Ti2OSe2 (P-6m2)

The formula and the starting structure were drawn at random, so another structure may well be more stable.

We optimised the atoms and lattice with plane-wave PBEsol in GPAW, keeping the symmetry. We then ran r2SCAN (VASP) and PBE (Quantum ESPRESSO) on the result. For comparison we relaxed it with the machine-learned potential SevenNet-l3i5.

Computing times, on virtual CPUs of a shared server
Method | k-points | One run
PBEsol (GPAW) | 13×13×5 | 1.9 min on 6 CPUs
PBE (Quantum ESPRESSO) | 13×13×5 | not given
r2SCAN (VASP) | 13×13×5 | not given
SevenNet-l3i5 | n/a | under 1 s on 1 CPU
One run is the wall time to compute the 5-atom cell from scratch, at fixed geometry with those k-points, plus any analysis of its bands, orbitals and charges, which differs between methods.

The density of states is a broadened average over interpolated bands, and can be 20% or more from the value at the Fermi level itself. Bulk Ti2OSe2 was computed with parallel spins. At its relaxed geometry under PBEsol, the lower of two antiparallel starts ends within 15 meV per magnetic atom, so the true order is left open.

The crystal is hexagonal (P-6m2). Its primitive cell in extended XYZ format, in Å:
5
Lattice="3.3927 0 0 -1.6963 2.9381 0 0 0 8.3852" pbc="T T T"
O 0 0 4.193
Ti 0 1.959 0
Ti 1.696 0.979 4.193
Se 1.696 0.979 1.606
Se 1.696 0.979 6.779

Property | Method and value
Formation energy (eV/atom) | PBEsol gives −1.674, SevenNet-l3i5 gives −1.665
Spin moment per atom (μB) | PBEsol gives 0.17, r2SCAN gives 0.39, PBE gives 0.31
Volume per atom (Å³) | PBEsol gives 16.72, SevenNet-l3i5 gives 17.66
Bulk modulus (GPa) | SevenNet-l3i5 gives 93
Density of states at E_F (states/eV per atom) | PBEsol gives 0.98, r2SCAN gives 0.58, PBE gives 0.83

It has no band gap in PBEsol, and the states at the Fermi level are mainly Ti d. Local-orbital PBE in the program CP2K has no result, as it failed a test of convergence.

At 0 K, SevenNet-l3i5 finds no imaginary vibration in a supercell of 80 atoms.